Relaxed surfaces of Th3Pd20Ge6 (Fm-3m)

Miller indices refer to the conventional cell with roughly a = 12.4 Å. A slab's termination, or an adsorbate's site, needn't be the most stable one. Unless it was free, the lattice is the bulk crystal's, which may come from another functional.

A (331) slab (24 Ge, 80 Pd and 12 Th atoms), relaxed in PBEsol with the first 58 atoms held:
116
Lattice="8.7746 0 0 4.3873 19.1238 0 0 0 30.1089" pbc="T T F"
Pd 6.468 13.666 12.545
Pd 11.082 13.666 12.545
Pd 2.859 6.605 12.64
Pd 5.915 6.605 12.64
Pd 4.387 3.974 12.692
Pd 1.528 0.26 12.767
Pd 7.247 0.26 12.767
Th 8.775 12.078 12.919
Ge 4.387 12.305 12.866
Ge 2.359 2.554 13.08
Ge 6.416 2.554 13.08
Pd 4.387 1.111 13.367
Pd 8.775 15.403 13.504
Th 4.387 9.059 13.631
Pd 7.443 9.059 13.631
Pd 10.106 9.059 13.631
Pd 8.775 2.714 13.758
Pd 4.387 17.007 13.895
Ge 6.416 15.563 14.182
Ge 11.133 15.563 14.182
Th 8.775 6.039 14.343
Ge 4.387 5.812 14.396
Pd 7.247 17.857 14.495
Pd 10.302 17.857 14.495
Pd 2.859 11.512 14.622
Pd 5.915 11.512 14.622
Pd 4.387 14.143 14.57
Pd 2.307 4.451 14.717
Pd 6.468 4.451 14.717
Pd 2.307 1.588 15.392
Pd 6.468 1.588 15.392
Pd 8.775 11.02 15.539
Pd 7.247 13.651 15.486
Pd 10.302 13.651 15.486
Pd 2.859 7.306 15.614
Pd 5.915 7.306 15.614
Ge 4.387 0.227 15.713
Th 0 0 15.766
Ge 6.746 9.6 15.927
Ge 10.803 9.6 15.927
Pd 8.775 8.156 16.214
Pd 8.775 3.325 16.351
Pd 5.719 16.104 16.478
Th 8.775 16.104 16.478
Pd 11.83 16.104 16.478
Pd 4.387 9.76 16.605
Pd 4.387 4.929 16.742
Ge 2.359 3.485 17.029
Ge 6.416 3.485 17.029
Ge 8.775 12.858 17.243
Th 4.387 13.085 17.19
Pd 1.528 5.779 17.342
Pd 7.247 5.779 17.342
Pd 4.387 2.065 17.417
Pd 7.247 18.558 17.469
Pd 10.302 18.558 17.469
Pd 6.694 11.497 17.564
Pd 10.855 11.497 17.564
Pd 8.775 1.955 7.986
Ge 2.336 1.317 8.371
Ge 6.439 1.317 8.371
Pd 4.387 2.749 8.408
Pd 1.848 3.778 9.024
Pd 6.926 3.778 9.024
Pd 4.387 0.093 9.06
Ge 8.775 5.232 9.751
Pd 2.085 6.467 9.943
Pd 6.69 6.467 9.943
Th 4.387 4.918 10.149
Pd 6.23 18.634 10.052
Pd 11.32 18.634 10.052
Th 8.775 1.935 10.728
Pd 4.387 7.931 10.691
Pd 3.039 1.948 10.828
Pd 5.736 1.948 10.828
Ge 2.076 8.608 11.135
Ge 6.699 8.608 11.135
Pd 8.775 9.871 11.27
Ge 4.387 17.698 11.415
Th 8.775 18.086 11.613
Pd 8.775 7.091 11.729
Pd 1.423 4.442 11.813
Pd 7.352 4.442 11.813
Pd 2.586 10.911 11.858
Pd 6.188 10.911 11.858
Pd 6.483 16.519 11.955
Pd 11.067 16.519 11.955
Pd 2.095 8.644 18.153
Pd 6.679 8.644 18.153
Pd 1.423 1.597 18.296
Pd 7.352 1.597 18.296
Pd 6.974 14.252 18.251
Pd 10.576 14.252 18.251
Pd 4.387 18.072 18.38
Th 4.387 7.077 18.496
Ge 8.775 7.465 18.694
Pd 4.387 15.292 18.839
Ge 6.463 16.555 18.974
Ge 11.086 16.555 18.974
Pd 3.039 4.091 19.281
Pd 5.736 4.091 19.281
Th 8.775 4.104 19.38
Pd 8.775 17.232 19.417
Th 4.387 1.121 19.96
Pd 1.842 6.529 20.057
Pd 6.932 6.529 20.057
Pd 6.472 18.696 20.166
Pd 11.077 18.696 20.166
Ge 8.775 0.807 20.357
Pd 4.387 5.946 21.048
Pd 1.848 2.261 21.084
Pd 6.926 2.261 21.084
Pd 4.387 3.29 21.701
Ge 2.336 4.722 21.738
Ge 6.439 4.722 21.738
Pd 8.775 4.084 22.122

A (221) slab (30 Ge, 100 Pd and 15 Th atoms), relaxed in PBEsol:
145
Lattice="8.7746 0 0 0 26.3238 0 0 0 25.961" pbc="T T F"
Ge 0 8.644 7.804
Th 4.387 8.759 8.381
Pd 4.387 0.409 8.538
Pd 2.07 7.415 8.483
Pd 6.705 7.415 8.483
Pd 2.78 16.497 8.451
Pd 5.995 16.497 8.451
Pd 0 24.78 8.453
Ge 2.367 25.4 8.54
Ge 6.408 25.4 8.54
Pd 4.387 13.894 8.586
Ge 2.32 12.562 8.84
Ge 6.455 12.562 8.84
Th 4.387 18.941 8.925
Pd 1.88 1.593 8.958
Pd 6.894 1.593 8.958
Pd 1.486 10.244 8.959
Pd 7.288 10.244 8.959
Pd 1.351 18.727 9.025
Pd 7.424 18.727 9.025
Pd 4.387 23.898 9.042
Ge 0 3.171 9.487
Pd 2.1 4.444 9.452
Pd 6.674 4.444 9.452
Pd 4.387 11.243 9.457
Pd 0 12.599 9.644
Pd 3.047 21.368 9.558
Pd 5.728 21.368 9.558
Pd 4.387 6.186 9.874
Th 4.387 2.904 9.998
Th 0 16.155 9.971
Ge 4.387 15.78 10.101
Pd 1.801 23.659 10.255
Pd 6.973 23.659 10.255
Pd 0 7.937 10.362
Pd 0 21.115 10.381
Pd 2.242 14.518 10.455
Pd 6.533 14.518 10.455
Th 0 0.022 10.722
Ge 2.051 6.51 10.76
Ge 6.724 6.51 10.76
Pd 2.742 8.903 10.91
Pd 6.032 8.903 10.91
Pd 3.022 26.247 10.92
Pd 5.753 26.247 10.92
Ge 1.972 19.808 11.084
Ge 6.802 19.808 11.084
Pd 2.914 17.476 11.169
Pd 5.861 17.476 11.169
Pd 0 5.141 11.302
Pd 2.331 11.835 11.364
Pd 6.444 11.835 11.364
Pd 1.421 2.574 11.609
Pd 7.353 2.574 11.609
Pd 0 18.336 11.664
Ge 4.387 10.469 11.825
Pd 4.387 19.889 11.773
Ge 0 23.139 11.816
Th 4.387 23.392 11.807
Th 0 10.314 11.911
Pd 0 13.579 12.131
Pd 2.903 4.737 12.258
Pd 5.872 4.737 12.258
Pd 4.387 15.205 12.476
Pd 2.071 21.845 12.471
Pd 6.703 21.845 12.471
Pd 4.387 2.144 12.636
Ge 2.313 13.822 12.876
Ge 6.462 13.822 12.876
Pd 1.356 7.312 12.98
Th 4.387 7.312 12.98
Pd 7.418 7.312 12.98
Pd 1.459 16.132 12.985
Pd 7.316 16.132 12.985
Pd 1.459 24.816 12.976
Pd 7.316 24.816 12.976
Ge 2.313 0.803 13.085
Ge 6.462 0.803 13.085
Pd 4.387 12.48 13.325
Pd 2.071 19.103 13.49
Pd 6.703 19.103 13.49
Pd 4.387 25.743 13.485
Pd 2.903 9.887 13.703
Pd 5.872 9.887 13.703
Pd 0 1.045 13.83
Ge 4.387 4.155 14.136
Th 0 4.31 14.05
Ge 0 17.809 14.145
Th 4.387 17.556 14.154
Pd 4.387 21.059 14.188
Pd 0 22.612 14.297
Pd 1.421 12.05 14.352
Pd 7.353 12.05 14.352
Pd 2.331 2.789 14.597
Pd 6.444 2.789 14.597
Pd 0 9.484 14.659
Pd 2.914 23.472 14.792
Pd 5.861 23.472 14.792
Ge 1.972 21.14 14.877
Ge 6.802 21.14 14.877
Pd 3.022 14.701 15.041
Pd 5.753 14.701 15.041
Pd 2.742 5.721 15.051
Pd 6.032 5.721 15.051
Ge 2.051 8.114 15.201
Ge 6.724 8.114 15.201
Th 0 14.602 15.239
Pd 2.242 0.107 15.506
Pd 6.533 0.107 15.506
Pd 0 6.687 15.599
Pd 0 19.833 15.58
Pd 1.801 17.289 15.706
Pd 6.973 17.289 15.706
Ge 4.387 25.168 15.86
Th 4.387 11.72 15.963
Th 0 24.793 15.99
Pd 4.387 8.438 16.087
Pd 0 2.026 16.317
Pd 3.047 19.58 16.403
Pd 5.728 19.58 16.403
Pd 4.387 3.381 16.504
Pd 2.1 10.181 16.509
Pd 6.674 10.181 16.509
Ge 0 11.453 16.474
Pd 4.387 17.05 16.919
Pd 1.351 22.221 16.936
Pd 7.424 22.221 16.936
Pd 1.486 4.381 17.002
Pd 7.288 4.381 17.002
Pd 1.88 13.032 17.003
Pd 6.894 13.032 17.003
Th 4.387 22.007 17.036
Ge 2.32 2.062 17.12
Ge 6.455 2.062 17.12
Pd 4.387 0.73 17.375
Pd 4.387 14.215 17.423
Ge 2.367 15.549 17.421
Ge 6.408 15.549 17.421
Pd 2.07 7.21 17.478
Pd 6.705 7.21 17.478
Pd 0 16.168 17.508
Pd 2.78 24.451 17.51
Pd 5.995 24.451 17.51
Th 4.387 5.865 17.58
Ge 0 5.98 18.157

A (221) slab (30 Ge, 100 Pd and 15 Th atoms), relaxed in PBEsol with the first 62 atoms held:
145
Lattice="8.7746 0 0 0 26.3238 0 0 0 27.5864" pbc="T T F"
Ge 4.387 13.382 11.647
Th 4.387 0 11.725
Th 0 13.162 11.725
Ge 0 26.104 11.803
Pd 0 16.531 11.946
Pd 2.859 7.691 12.039
Pd 5.915 7.691 12.039
Pd 4.387 18.167 12.162
Pd 2.08 24.786 12.269
Pd 6.694 24.786 12.269
Pd 4.387 5.081 12.376
Ge 2.359 16.763 12.604
Ge 6.416 16.763 12.604
Pd 1.528 19.077 12.667
Pd 7.247 19.077 12.667
Pd 1.332 10.237 12.759
Th 4.387 10.237 12.759
Pd 7.443 10.237 12.759
Pd 1.528 1.397 12.852
Pd 7.247 1.397 12.852
Ge 2.359 3.711 12.915
Ge 6.416 3.711 12.915
Pd 4.387 15.393 13.143
Pd 2.08 22.012 13.249
Pd 6.694 22.012 13.249
Pd 4.387 2.307 13.356
Pd 2.859 12.783 13.479
Pd 5.915 12.783 13.479
Pd 0 3.943 13.572
Ge 0 20.694 13.715
Th 0 7.312 13.793
Th 4.387 20.474 13.793
Ge 4.387 7.092 13.871
Pd 4.387 23.843 14.015
Pd 1.528 15.003 14.107
Pd 7.247 15.003 14.107
Pd 0 25.479 14.23
Pd 2.307 5.774 14.337
Pd 6.468 5.774 14.337
Pd 0 12.393 14.444
Pd 2.859 0.065 14.735
Pd 5.915 0.065 14.735
Ge 2.029 24.075 14.672
Ge 6.746 24.075 14.672
Th 0 17.549 14.827
Pd 3.056 17.549 14.827
Pd 5.719 17.549 14.827
Pd 2.859 8.709 14.92
Pd 5.915 8.709 14.92
Ge 2.029 11.023 14.983
Ge 6.746 11.023 14.983
Pd 0 22.705 15.211
Pd 2.307 3 15.318
Pd 6.468 3 15.318
Pd 0 9.619 15.425
Pd 1.528 20.096 15.548
Pd 7.247 20.096 15.548
Pd 4.387 11.256 15.64
Ge 4.387 1.682 15.784
Th 0 1.462 15.861
Ge 0 14.404 15.939
Th 4.387 14.624 15.861
Pd 0 1.334 8.251
Pd 4.387 3.262 8.324
Ge 2.362 1.939 8.361
Ge 6.413 1.939 8.361
Pd 1.879 4.437 8.779
Pd 6.895 4.437 8.779
Pd 1.369 21.658 8.818
Pd 7.405 21.658 8.818
Th 4.387 21.976 8.776
Pd 4.387 0.506 8.959
Ge 0 5.985 9.3
Pd 2.081 7.241 9.364
Pd 6.694 7.241 9.364
Pd 3.05 24.341 9.36
Pd 5.724 24.341 9.36
Ge 4.387 18.584 9.562
Th 4.387 5.724 9.775
Pd 4.387 8.784 9.95
Th 0 19.033 9.887
Pd 1.739 0.259 10.118
Pd 7.035 0.259 10.118
Pd 0 24.145 10.231
Ge 2.076 9.502 10.33
Ge 6.699 9.502 10.33
Pd 0 10.785 10.324
Pd 2.258 17.544 10.298
Pd 6.517 17.544 10.298
Th 0 2.891 10.565
Pd 3.029 2.79 10.748
Pd 5.746 2.79 10.748
Pd 2.927 20.309 10.679
Pd 5.848 20.309 10.679
Pd 2.592 11.876 10.797
Pd 6.183 11.876 10.797
Ge 1.987 22.763 10.857
Ge 6.788 22.763 10.857
Pd 0 8.075 11.062
Pd 2.281 14.69 11.309
Pd 6.493 14.69 11.309
Pd 0 21.338 11.347
Pd 1.418 5.459 11.452
Pd 7.356 5.459 11.452
Pd 4.387 22.696 11.58
Pd 0 5.05 16.041
Pd 2.964 22.317 16.137
Pd 5.811 22.317 16.137
Pd 4.387 6.374 16.277
Pd 2.1 13.089 16.282
Pd 6.675 13.089 16.282
Pd 4.387 19.705 16.515
Pd 1.482 7.385 16.785
Pd 7.292 7.385 16.785
Pd 1.797 15.9 16.786
Pd 6.977 15.9 16.786
Ge 2.347 5.088 16.884
Ge 6.427 5.088 16.884
Pd 1.354 24.931 16.854
Pd 7.421 24.931 16.854
Th 4.387 24.853 17.013
Pd 4.387 3.668 17.221
Pd 2.076 10.195 17.292
Pd 6.698 10.195 17.292
Pd 4.387 16.99 17.267
Ge 2.312 18.266 17.259
Ge 6.463 18.266 17.259
Pd 2.71 1.066 17.473
Pd 6.064 1.066 17.473
Th 4.387 8.825 17.461
Pd 0 18.974 17.627
Th 0 22.022 17.807
Pd 1.303 3.238 17.956
Pd 7.471 3.238 17.956
Ge 0 8.967 17.972
Pd 2.309 20.51 18.229
Pd 6.466 20.51 18.229
Ge 4.387 21.759 18.286
Pd 0 0.786 18.599
Pd 2.523 23.298 18.829
Pd 6.251 23.298 18.829
Pd 0 24.404 19.31
Ge 2.015 25.767 19.26
Ge 6.76 25.767 19.26
Pd 4.387 26.292 19.4
